Relaxed structures: CsRbSb2O6

The amount of Sn in CsRbSb2O6 was varied, by putting it in place of one Sb atom in cells of 40 and 20 atoms. In each cell the atoms and the lattice relaxed.

CsRbSb2O6 (Fm-3m), relaxed in r2SCAN+rVV10 (VASP):
{"group": "Fm-3m", "cell": {"a": 8.139}, "sites": [["Cs", "4b", 0, 0, 0.5], ["O", "24d", 0, 0.25, 0.25], ["Rb", "4a", 0, 0, 0], ["Sb", "8c", 0.25, 0.25, 0.25]]}

Sn substituting for Sb in CsRbSb2O6 (Fm-3m), 12.5% Sn, relaxed in PBEsol (VASP):
{"group": "P-43m", "cell": {"a": 8.195}, "sites": [["Cs", "4e", 0.2504, 0.2504, 0.2504], ["O", "6f", 0, 0, 0.2493], ["O", "6g", 0.2426, 0.5, 0.5], ["O", "12h", 0, 0.2482, 0.5], ["Rb", "4e", 0.2502, 0.2502, 0.7498], ["Sb", "1a", 0, 0, 0], ["Sb", "3c", 0, 0.5, 0.5], ["Sb", "3d", 0, 0, 0.5], ["Sn", "1b", 0.5, 0.5, 0.5]]}

Sn substituting for Sb in CsRbSb2O6 (Fm-3m), 25% Sn, relaxed in PBEsol (VASP):
{"group": "P-4m2", "cell": {"a": 5.805, "c": 8.227}, "sites": [["Cs", "2g", 0, 0.5, 0.7494], ["O", "2e", 0, 0, 0.2466], ["O", "2f", 0.5, 0.5, 0.2417], ["O", "4h", 0.2489, 0.2489, 0], ["O", "4i", 0.2442, 0.2442, 0.5], ["Rb", "2g", 0, 0.5, 0.2503], ["Sb", "1a", 0, 0, 0], ["Sb", "1b", 0.5, 0.5, 0], ["Sb", "1d", 0, 0, 0.5], ["Sn", "1c", 0.5, 0.5, 0.5]]}

Sn substituting for Sb in CsRbSb2O6 (Fm-3m), 25% Sn, relaxed in r2SCAN+rVV10 (VASP):
{"group": "P-4m2", "cell": {"a": 5.779, "c": 8.191}, "sites": [["Cs", "2g", 0, 0.5, 0.7493], ["O", "2e", 0, 0, 0.2465], ["O", "2f", 0.5, 0.5, 0.2416], ["O", "4h", 0.2489, 0.2489, 0], ["O", "4i", 0.244, 0.244, 0.5], ["Rb", "2g", 0, 0.5, 0.2504], ["Sb", "1a", 0, 0, 0], ["Sb", "1b", 0.5, 0.5, 0], ["Sb", "1d", 0, 0, 0.5], ["Sn", "1c", 0.5, 0.5, 0.5]]}
